Relaxed surfaces of Ag3O (P-31m)

Miller indices refer to the conventional cell with roughly a = 5.3 Å, c = 5.0 Å. A slab's termination, or an adsorbate's site, needn't be the most stable one. Unless it was free, the lattice is the bulk crystal's, which may come from another functional.

A (0001) slab (18 Ag and 6 O atoms), relaxed in r2SCAN:
24
Lattice="5.3221 0 0 -2.661 4.6091 0 0 0 29.3158" pbc="T T F"
O 2.661 1.536 7.49
Ag 1.676 0.014 8.586
Ag 4.472 1.445 8.586
Ag 1.835 3.15 8.586
Ag 0.814 1.439 10.785
Ag -1.822 3.185 10.785
Ag 1.008 4.594 10.785
O 2.661 1.536 12.159
O 0 3.073 12.191
Ag 1.653 0.01 13.56
Ag 4.487 1.427 13.56
Ag 1.843 3.172 13.56
Ag 0.818 1.437 15.756
Ag -1.826 3.182 15.756
Ag 1.008 4.599 15.756
O 2.661 1.536 17.125
O 0 3.073 17.156
Ag 1.653 0.015 18.53
Ag 4.483 1.424 18.53
Ag 1.847 3.17 18.53
Ag 0.826 1.459 20.73
Ag -1.811 3.164 20.73
Ag 0.985 4.595 20.73
O 0 3.073 21.825

A (0001) slab (18 Ag and 6 O atoms), relaxed in r2SCAN:
24
Lattice="5.3221 0 0 -2.661 4.6091 0 0 0 27.1225" pbc="T T F"
Ag 3.717 0 7.263
Ag 0.802 1.39 7.263
Ag -1.859 3.219 7.263
O 2.661 1.536 8.599
O 0 3.073 8.599
Ag 1.655 0 9.975
Ag -0.827 1.433 9.975
Ag 1.834 3.176 9.975
Ag 3.671 0 12.176
Ag 0.825 1.43 12.176
Ag -1.836 3.179 12.176
O 2.661 1.536 13.561
O 0 3.073 13.561
Ag 1.651 0 14.946
Ag -0.825 1.43 14.946
Ag 1.836 3.179 14.946
Ag 3.667 0 17.148
Ag 0.827 1.433 17.148
Ag -1.834 3.176 17.148
O 2.661 1.536 18.523
O 0 3.073 18.523
Ag 1.605 0 19.86
Ag -0.802 1.39 19.86
Ag 1.859 3.219 19.86

A (2-1-11) slab (30 Ag and 10 O atoms), relaxed in r2SCAN:
40
Lattice="7.2832 0 0 1.4496 7.1374 0 0 0 24.2453" pbc="T T F"
Ag 0.253 0.207 7.279
O 5.229 0.419 7.288
O 1.451 5.041 7.288
Ag 5.532 2.585 7.419
Ag 3.635 4.907 7.419
Ag 3.008 0.562 7.525
Ag 1.149 2.836 7.525
Ag 6.43 5.255 7.579
Ag 5.69 0.534 9.625
Ag 3.77 3.082 9.584
Ag 1.656 5.47 9.625
Ag 6.511 3.471 9.84
Ag 4.698 5.69 9.84
O 3.458 0.849 9.896
Ag 1.141 0.932 9.896
O 1.521 3.22 9.896
Ag 7.139 5.835 11.863
Ag 3.594 1.094 12.131
Ag 6.588 1.276 12.115
Ag 1.787 3.305 12.131
O 6.778 3.577 12.123
O 4.854 5.93 12.123
Ag 2.562 6.202 12.115
Ag 4.493 3.672 12.383
Ag 1.758 1.437 14.349
O 6.725 1.52 14.35
O 2.828 6.287 14.35
Ag 6.934 3.817 14.405
Ag 5.121 6.036 14.405
Ag 4.493 1.835 14.62
Ag 2.693 4.037 14.62
Ag 7.862 6.425 14.662
Ag 7.175 1.808 16.72
Ag 5.202 4.252 16.666
Ag 3.2 6.671 16.72
Ag 7.998 4.6 16.827
Ag 6.1 6.922 16.827
O 4.953 1.951 16.957
Ag 2.646 2.163 16.966
O 2.898 4.466 16.957

A (10-10) slab (18 Ag and 6 O atoms), relaxed in r2SCAN:
24
Lattice="4.9719 0 0 0 5.3221 0 0 0 26.6908" pbc="T T F"
O 0 0 7.213
Ag 3.659 1.747 7.396
Ag 1.313 3.575 7.396
Ag 1.329 1.074 8.667
Ag 3.643 4.248 8.667
Ag 3.552 1.813 10.206
Ag 1.42 3.509 10.206
O 0 0 10.275
O 0 2.661 11.813
Ag 1.378 0.82 11.908
Ag 3.593 4.502 11.908
Ag 3.573 1.662 13.345
Ag 1.399 3.66 13.345
Ag 1.378 0.82 14.783
Ag 3.593 4.502 14.783
O 0 2.661 14.877
O 0 0 16.416
Ag 3.552 1.813 16.485
Ag 1.42 3.509 16.485
Ag 1.329 1.074 18.024
Ag 3.643 4.248 18.024
Ag 3.659 1.747 19.295
Ag 1.313 3.575 19.295
O 0 0 19.478

A (20-21) slab (30 Ag and 10 O atoms), relaxed in r2SCAN:
40
Lattice="5.3221 0 0 2.661 10.9601 0 0 0 24.4436" pbc="T T F"
Ag 3.668 1.981 7.521
O 5.457 3.211 7.656
Ag 7.034 10.29 7.833
Ag 6.314 7.032 7.898
O 2.74 8.424 8.222
Ag 1.132 1.374 8.388
Ag 1.83 4.321 8.358
Ag 4.474 9.733 8.807
Ag 3.495 6.44 9.172
Ag 4.354 3.875 9.58
O 5.239 7.778 9.762
Ag 3.423 0.721 9.954
Ag 7.161 8.893 10.436
Ag 6.363 5.85 10.537
O 5.267 2.003 10.577
Ag 1.837 3.214 10.985
Ag 0.78 -0.001 11.342
Ag 4.307 8.377 11.747
Ag 3.51 5.214 11.814
O 2.616 1.273 11.988
O 5.367 6.445 12.456
Ag 4.473 2.504 12.629
Ag 6.337 10.301 12.697
Ag 1.881 7.719 13.101
Ag 6.146 4.504 13.458
Ag 1.62 1.868 13.907
O 2.716 5.715 13.866
Ag 3.483 9.785 14.008
Ag 4.56 6.997 14.489
O 5.405 10.9 14.682
Ag 3.63 3.843 14.863
Ag 4.488 1.278 15.272
Ag 6.17 8.945 15.637
Ag 0.831 3.397 16.086
Ag 6.851 6.344 16.056
O 2.583 10.255 16.222
Ag 1.669 0.686 16.546
Ag 3.61 8.388 16.61
O 2.526 4.507 16.788
Ag 4.315 5.737 16.923
